Relaxed surfaces of SrCaCrNbO6 (Pc)

Miller indices refer to the conventional cell with roughly a = 5.6 Å, b = 5.6 Å, c = 9.7 Å, beta = 125.2°. A slab's termination, or an adsorbate's site, needn't be the most stable one. Unless it was free, the lattice is the bulk crystal's, which may come from another functional.

A (010) slab (8 Ca, 8 Cr, 8 Nb, 48 O and 8 Sr atoms), relaxed in r2SCAN+U:
80
Lattice="9.5411 0 0 -3.1911 9.0001 0 0 0 26.2114" pbc="T T F"
O 7.298 0.27 6.717
O 4.155 2.461 6.713
O 0.933 4.769 6.716
O -2.211 6.964 6.71
O 1.463 2.033 7.456
O 4.637 6.533 7.45
Sr 9.502 0.063 7.62
Ca 6.321 2.109 7.578
Sr 3.137 4.563 7.619
Ca -0.046 6.607 7.577
Cr 0.11 3.537 7.747
Cr 3.286 8.037 7.747
Nb 3.22 1.321 7.83
Nb 6.395 5.822 7.827
O 4.882 0.193 7.878
O -1.488 4.69 7.871
O 5.563 4.169 8.733
O -0.803 8.666 8.73
O 8.428 2.134 8.821
O 2.062 6.635 8.822
O 3.527 2.241 9.418
O 0.884 4.084 9.407
O 6.702 6.743 9.414
O 4.064 8.582 9.407
O 0.234 0.319 10.441
Nb 8.006 1.136 10.428
Cr 4.785 3.433 10.426
Sr 7.953 4.472 10.381
O 3.406 4.816 10.44
Nb 1.638 5.636 10.427
Cr -1.581 7.932 10.426
Sr 1.588 8.97 10.384
O 6.22 2.052 10.477
O -0.146 6.553 10.479
Ca 1.559 2.281 10.809
Ca 4.734 6.78 10.806
O 2.651 0.061 11.654
O -0.819 2.508 11.673
O 5.825 4.559 11.654
O 2.357 7.007 11.674
O 3.95 2.51 12.039
O -2.416 7.009 12.037
O 7.425 0.056 12.058
O 1.056 4.559 12.059
Ca 6.331 2.283 12.906
Ca -0.034 6.78 12.909
O 1.451 2.053 13.239
O 4.624 6.552 13.239
O 5.006 0.318 13.268
Nb 3.238 1.137 13.285
Cr 0.016 3.433 13.288
Sr 3.182 4.473 13.329
O -1.363 4.816 13.271
Nb 6.411 5.637 13.286
Cr 3.192 7.933 13.287
Sr -3.181 8.973 13.326
O 8.301 2.241 14.296
O 5.659 4.084 14.305
O 1.934 6.745 14.298
O -0.705 8.584 14.306
O 3.663 2.136 14.889
O 6.838 6.636 14.888
O 0.792 4.171 14.982
O 3.967 8.668 14.981
O 0.111 0.19 15.838
O 3.286 4.693 15.838
Nb 7.995 1.321 15.884
Nb 1.629 5.824 15.886
Cr 4.884 3.538 15.965
Cr -1.481 8.038 15.966
Sr 4.735 0.066 16.093
Ca 1.551 2.109 16.127
Sr 7.913 4.566 16.092
Ca 4.729 6.613 16.128
O 6.236 2.034 16.256
O -0.129 6.537 16.263
O 2.531 0.274 16.994
O -0.612 2.462 17.001
O 5.707 4.772 16.992
O 2.564 6.966 17.002

A (010) slab with H added as an adsorbate (8 Ca, 8 Cr, 1 H, 8 Nb, 48 O and 8 Sr atoms, net moment 1 μB), relaxed in r2SCAN+U with the first 24 atoms held:
81
Lattice="9.5411 0 0 -3.1911 9.0001 0 0 0 26.2114" pbc="T T F"
O 7.298 0.27 6.717
O 4.155 2.461 6.713
O 0.933 4.769 6.716
O -2.211 6.964 6.71
O 1.463 2.033 7.456
O 4.637 6.533 7.45
Sr 9.502 0.063 7.62
Ca 6.321 2.109 7.578
Sr 3.137 4.563 7.619
Ca -0.046 6.607 7.577
Cr 0.11 3.537 7.747
Cr 3.286 8.037 7.747
Nb 3.22 1.321 7.83
Nb 6.395 5.822 7.827
O 4.882 0.193 7.878
O -1.488 4.69 7.871
O 5.563 4.169 8.733
O -0.803 8.666 8.73
O 8.428 2.134 8.821
O 2.062 6.635 8.822
O 3.527 2.241 9.418
O 0.884 4.084 9.407
O 6.702 6.743 9.414
O 4.064 8.582 9.407
O 0.231 0.318 10.427
Nb 8.009 1.13 10.425
Cr 4.78 3.429 10.433
Sr 7.937 4.468 10.375
Nb 1.634 5.636 10.424
Cr -1.584 7.939 10.42
Sr 1.586 8.986 10.398
O 6.228 2.053 10.482
O 3.406 4.825 10.451
O -0.154 6.548 10.474
Ca 1.58 2.265 10.807
Ca 4.745 6.795 10.824
O 2.649 0.072 11.625
O -0.822 2.511 11.669
O 5.814 4.568 11.666
O 2.339 7.001 11.696
O 3.951 2.518 12.018
O 7.444 0.037 12.065
O 1.056 4.552 12.064
O -2.423 7.015 12.051
Ca 6.321 2.274 12.909
Ca -0.067 6.827 12.87
O 1.425 2.044 13.222
Cr -0.006 3.406 13.243
O -1.367 4.798 13.249
O 5.016 0.347 13.25
Nb 3.208 1.124 13.312
Sr 3.226 4.463 13.277
Nb 6.418 5.623 13.297
O 4.629 6.559 13.283
Cr 3.18 7.949 13.29
Sr -3.167 8.945 13.401
O 8.315 2.201 14.3
O 5.649 4.077 14.316
O -0.647 8.622 14.275
O 1.883 6.796 14.375
O 3.623 2.178 14.909
O 6.88 6.588 14.911
O 0.777 4.202 14.954
O 3.914 8.669 14.983
Nb 1.569 5.699 15.811
Nb 7.965 1.31 15.905
O 3.282 4.769 15.858
O -0.021 0.085 15.975
Sr 4.652 0.065 16.04
Cr 4.858 3.544 15.974
Ca 4.815 6.688 16.123
Ca 1.547 1.932 16.23
Sr 7.858 4.542 16.182
Cr -1.582 7.877 16.209
O 6.204 2.046 16.273
O -0.049 6.404 16.484
O -0.614 2.467 16.993
O 5.663 4.78 17.02
O 2.569 0.265 17.084
O 2.616 7.016 17.172
H 2.308 7.024 18.083

A (010) slab with H added as an adsorbate (8 Ca, 8 Cr, 1 H, 8 Nb, 48 O and 8 Sr atoms, net moment 1 μB), relaxed in r2SCAN+U with the first 24 atoms held:
81
Lattice="9.5411 0 0 -3.1911 9.0001 0 0 0 26.2114" pbc="T T F"
O 7.298 0.27 6.717
O 4.155 2.461 6.713
O 0.933 4.769 6.716
O -2.211 6.964 6.71
O 1.463 2.033 7.456
O 4.637 6.533 7.45
Sr 9.502 0.063 7.62
Ca 6.321 2.109 7.578
Sr 3.137 4.563 7.619
Ca -0.046 6.607 7.577
Cr 0.11 3.537 7.747
Cr 3.286 8.037 7.747
Nb 3.22 1.321 7.83
Nb 6.395 5.822 7.827
O 4.882 0.193 7.878
O -1.488 4.69 7.871
O 5.563 4.169 8.733
O -0.803 8.666 8.73
O 8.428 2.134 8.821
O 2.062 6.635 8.822
O 3.527 2.241 9.418
O 0.884 4.084 9.407
O 6.702 6.743 9.414
O 4.064 8.582 9.407
Nb 8.004 1.137 10.431
Cr 4.794 3.44 10.439
Sr 7.936 4.462 10.379
Nb 1.613 5.639 10.418
O -0.188 6.525 10.428
Cr -1.568 7.936 10.425
Sr 1.604 8.992 10.376
O 0.251 0.334 10.459
O 6.236 2.074 10.481
O 3.394 4.812 10.48
Ca 1.575 2.301 10.806
Ca 4.728 6.782 10.799
O 2.705 0.045 11.677
O -0.818 2.512 11.693
O 5.82 4.596 11.664
O 2.224 6.992 11.651
O 7.433 0.076 12.035
O 3.989 2.506 12.056
O 1.017 4.572 12.097
O -2.366 7.012 12.067
Ca -0.027 6.782 12.866
Ca 6.41 2.331 12.985
O 1.488 2.081 13.198
O 4.645 6.607 13.221
Sr 0.067 0.058 13.271
Nb 3.275 1.157 13.315
Cr -0.018 3.373 13.294
Sr 3.223 4.509 13.27
O -1.392 4.782 13.35
Nb 6.4 5.684 13.31
Cr 3.2 7.972 13.276
O 5.072 0.422 13.434
O 8.33 2.12 14.343
O 5.596 4.142 14.299
O -0.663 8.572 14.292
O 1.976 6.835 14.47
O 3.597 2.18 14.948
O 0.777 4.114 15.047
O 6.788 6.64 14.961
O 0.212 0.278 15.727
O 3.287 4.804 15.85
Nb 1.525 5.682 15.837
Cr 4.869 3.552 15.948
Cr -1.469 8.024 15.926
Sr 4.809 0.108 16.133
Nb 8.042 1.28 16.12
O 6.264 2.162 16.095
Sr 7.837 4.477 16.07
Ca 1.579 2.048 16.243
O -0.175 6.478 16.235
Ca 4.756 6.574 16.397
O 4.025 8.685 16.662
O 2.585 0.2 17.022
O 5.693 4.704 17.081
O -0.595 2.447 17.204
O 2.221 6.487 17.546
H 1.598 6.8 18.208

A (010) slab with H added as an adsorbate (8 Ca, 8 Cr, 1 H, 8 Nb, 48 O and 8 Sr atoms, net moment 1 μB), relaxed in r2SCAN+U with the first 24 atoms held:
81
Lattice="9.5411 0 0 -3.1911 9.0001 0 0 0 26.2114" pbc="T T F"
O 7.298 0.27 6.717
O 4.155 2.461 6.713
O 0.933 4.769 6.716
O -2.211 6.964 6.71
O 1.463 2.033 7.456
O 4.637 6.533 7.45
Sr 9.502 0.063 7.62
Ca 6.321 2.109 7.578
Sr 3.137 4.563 7.619
Ca -0.046 6.607 7.577
Cr 0.11 3.537 7.747
Cr 3.286 8.037 7.747
Nb 3.22 1.321 7.83
Nb 6.395 5.822 7.827
O 4.882 0.193 7.878
O -1.488 4.69 7.871
O 5.563 4.169 8.733
O -0.803 8.666 8.73
O 8.428 2.134 8.821
O 2.062 6.635 8.822
O 3.527 2.241 9.418
O 0.884 4.084 9.407
O 6.702 6.743 9.414
O 4.064 8.582 9.407
O 0.237 0.322 10.433
Nb 8.01 1.133 10.427
Cr 4.779 3.431 10.431
Sr 7.953 4.47 10.379
O 3.407 4.822 10.441
Nb 1.637 5.638 10.428
Cr -1.582 7.936 10.425
Sr 1.587 8.976 10.386
O 6.222 2.05 10.483
O -0.149 6.554 10.485
Ca 1.565 2.29 10.815
Ca 4.735 6.788 10.807
O 2.645 0.074 11.644
O -0.821 2.504 11.677
O 5.827 4.562 11.658
O 2.351 7.006 11.68
O 3.943 2.528 12.026
O -2.42 7.012 12.048
O 7.446 0.036 12.055
O 1.056 4.546 12.055
Ca 6.338 2.289 12.9
Ca -0.051 6.796 12.918
O 5.035 0.347 13.245
O 4.62 6.543 13.249
Nb 3.235 1.122 13.286
O 1.438 2.048 13.285
Cr 0.005 3.433 13.282
Sr 3.174 4.475 13.333
O -1.372 4.811 13.262
Nb 6.399 5.621 13.28
Cr 3.19 7.931 13.282
Sr 6.363 8.958 13.355
O 8.301 2.232 14.311
O 5.657 4.078 14.316
O 1.905 6.762 14.321
O -0.615 8.635 14.314
O 3.663 2.139 14.912
O 6.838 6.615 14.903
O 0.786 4.174 14.965
O 3.947 8.668 14.974
O 0.059 0.158 15.888
Nb 7.981 1.311 15.902
Ca 1.509 2.132 15.95
O 3.273 4.689 15.852
Nb 1.621 5.82 15.91
Sr 4.744 0.04 15.968
Cr 4.867 3.522 15.973
Sr 7.892 4.539 16.109
Cr -1.63 7.865 16.088
Ca 4.735 6.605 16.16
O 6.217 2.011 16.287
O -0.132 6.468 16.348
O -0.598 2.462 16.991
O 5.687 4.748 17.015
O 2.556 6.982 17.009
O 2.545 0.331 17.154
H 2.422 0.185 18.095

A (010) slab with H added as an adsorbate (8 Ca, 8 Cr, 1 H, 8 Nb, 48 O and 8 Sr atoms, net moment 1 μB), relaxed in r2SCAN+U with the first 24 atoms held:
81
Lattice="9.5411 0 0 -3.1911 9.0001 0 0 0 26.2114" pbc="T T F"
O 7.298 0.27 6.717
O 4.155 2.461 6.713
O 0.933 4.769 6.716
O -2.211 6.964 6.71
O 1.463 2.033 7.456
O 4.637 6.533 7.45
Sr 9.502 0.063 7.62
Ca 6.321 2.109 7.578
Sr 3.137 4.563 7.619
Ca -0.046 6.607 7.577
Cr 0.11 3.537 7.747
Cr 3.286 8.037 7.747
Nb 3.22 1.321 7.83
Nb 6.395 5.822 7.827
O 4.882 0.193 7.878
O -1.488 4.69 7.871
O 5.563 4.169 8.733
O -0.803 8.666 8.73
O 8.428 2.134 8.821
O 2.062 6.635 8.822
O 3.527 2.241 9.418
O 0.884 4.084 9.407
O 6.702 6.743 9.414
O 4.064 8.582 9.407
O 0.241 0.32 10.401
Nb 8.019 1.131 10.426
Cr 4.776 3.436 10.433
Sr 7.945 4.459 10.389
O 3.406 4.817 10.415
Nb 1.642 5.636 10.425
Cr -1.585 7.941 10.426
Sr 1.585 8.97 10.398
O 6.236 2.063 10.522
O -0.14 6.564 10.52
Ca 1.577 2.296 10.818
Ca 4.742 6.798 10.811
O 2.607 0.115 11.642
O -0.775 2.477 11.676
O 5.781 4.612 11.659
O 2.399 6.977 11.679
O 7.48 0.021 12.05
O 3.927 2.554 12.025
O 1.077 4.54 12.05
O -2.439 7.04 12.052
Ca 6.35 2.262 12.946
Ca -0.042 6.76 12.958
O 5.017 0.317 13.127
O -1.398 4.769 13.149
Nb 3.254 1.12 13.279
Cr 0.007 3.443 13.271
Sr 3.198 4.509 13.32
Nb 6.419 5.627 13.275
Cr 3.194 7.949 13.273
O 1.475 2.093 13.378
O 4.652 6.584 13.372
Sr -3.159 8.987 13.377
O 8.355 2.215 14.326
O 5.67 4.096 14.333
O 1.942 6.769 14.33
O -0.594 8.645 14.33
O 3.801 2.118 14.878
O 0.688 4.325 14.894
O 6.985 6.605 14.875
O 3.858 8.82 14.899
Nb 8.02 1.338 15.949
Ca 1.677 2.427 15.887
Nb 1.651 5.856 15.941
Sr 4.761 0.086 16.022
Cr 4.883 3.563 16.002
O 3.081 4.455 15.977
Ca 4.865 6.834 16.06
Cr -1.606 7.906 16.117
O 6.186 8.914 16.071
Sr 7.91 4.588 16.179
O 6.288 2.082 16.404
O -0.061 6.523 16.47
O -0.452 2.494 16.927
O 2.692 7.013 16.936
O 5.643 4.882 16.96
O 2.488 0.468 17.097
H 2.249 0.44 18.027

A (010) slab (8 Ca, 8 Cr, 8 Nb, 48 O and 8 Sr atoms), relaxed in r2SCAN+U with the first 24 atoms held:
80
Lattice="9.5411 0 0 -3.1911 9.0001 0 0 0 26.2114" pbc="T T F"
O 7.298 0.27 6.717
O 4.155 2.461 6.713
O 0.933 4.769 6.716
O -2.211 6.964 6.71
O 1.463 2.033 7.456
O 4.637 6.533 7.45
Sr 9.502 0.063 7.62
Ca 6.321 2.109 7.578
Sr 3.137 4.563 7.619
Ca -0.046 6.607 7.577
Cr 0.11 3.537 7.747
Cr 3.286 8.037 7.747
Nb 3.22 1.321 7.83
Nb 6.395 5.822 7.827
O 4.882 0.193 7.878
O -1.488 4.69 7.871
O 5.563 4.169 8.733
O -0.803 8.666 8.73
O 8.428 2.134 8.821
O 2.062 6.635 8.822
O 3.527 2.241 9.418
O 0.884 4.084 9.407
O 6.702 6.743 9.414
O 4.064 8.582 9.407
O 0.235 0.314 10.41
Nb 8.014 1.134 10.425
Cr 4.781 3.439 10.427
Sr 7.946 4.463 10.395
O 3.408 4.812 10.411
Nb 1.647 5.635 10.425
Cr -1.585 7.939 10.426
Sr 1.583 8.964 10.398
O 6.232 2.065 10.518
O -0.135 6.565 10.518
Ca 1.568 2.294 10.814
Ca 4.743 6.792 10.814
O 2.605 0.105 11.654
O -0.766 2.479 11.672
O 5.78 4.606 11.654
O 2.409 6.979 11.672
O 3.928 2.537 12.038
O -2.439 7.037 12.037
O 7.455 0.044 12.052
O 1.088 4.545 12.053
Ca 6.335 2.257 12.951
Ca -0.032 6.757 12.951
O 4.983 0.28 13.14
O -1.385 4.779 13.14
Sr 0.03 0.008 13.331
Nb 3.258 1.138 13.277
Cr 0.019 3.451 13.279
Sr 3.205 4.508 13.331
Nb 6.432 5.639 13.277
Cr 3.194 7.951 13.279
O 1.484 2.097 13.363
O 4.659 6.597 13.363
O 8.336 2.244 14.304
O 5.672 4.102 14.322
O 1.969 6.745 14.304
O -0.695 8.602 14.321
O 3.816 2.108 14.861
O 0.691 4.327 14.913
O 6.99 6.609 14.86
O 3.867 8.826 14.913
Nb 8.029 1.366 15.918
Nb 1.662 5.866 15.917
Ca 1.703 2.353 16.014
Cr 4.898 3.591 15.997
O 3.109 4.477 15.95
Ca 4.877 6.853 16.014
Cr -1.468 8.091 15.997
O 6.284 8.978 15.951
Sr 4.757 0.128 16.179
Sr -1.61 4.629 16.179
O 6.308 2.12 16.387
O -0.058 6.621 16.387
O 2.486 0.419 16.94
O -0.467 2.51 16.921
O 5.661 4.919 16.94
O 2.707 7.009 16.922
